Relaxed surfaces of Ho3AlC3 (Pnma)

Miller indices refer to the conventional cell with roughly a = 10.0 Å, b = 3.5 Å, c = 11.2 Å. A slab's termination, or an adsorbate's site, needn't be the most stable one. Unless it was free, the lattice is the bulk crystal's, which may come from another functional.

A (100) slab (4 Al, 12 C and 12 Ho atoms), relaxed in r2SCAN+D4:
28
Lattice="3.4919 0 0 0 11.3936 0 0 0 25.4242" pbc="T T F"
Ho 0.873 9.1 7.778
C 2.619 7.394 7.884
Ho 0.873 5.85 8.399
Ho 2.619 1.137 9.175
C 2.619 10.076 9.33
C 2.619 4.028 9.488
Al 2.619 8.009 9.837
Al 0.873 3.384 10.281
C 0.873 1.362 10.701
C 0.873 7.25 10.675
Ho 0.873 10.336 10.978
Ho 2.619 5.486 11.35
Ho 2.619 2.256 12.378
C 0.873 4.078 12.409
Ho 0.873 7.953 13.046
C 2.619 9.775 13.016
Ho 0.873 11.183 14.074
Ho 2.619 4.64 14.446
C 2.619 1.554 14.75
C 2.619 7.059 14.724
Al 2.619 9.081 15.143
Al 0.873 2.312 15.587
C 0.873 9.725 15.937
C 0.873 4.379 16.095
Ho 0.873 6.834 16.249
Ho 2.619 0.153 17.026
C 0.873 1.698 17.54
Ho 2.619 3.404 17.646
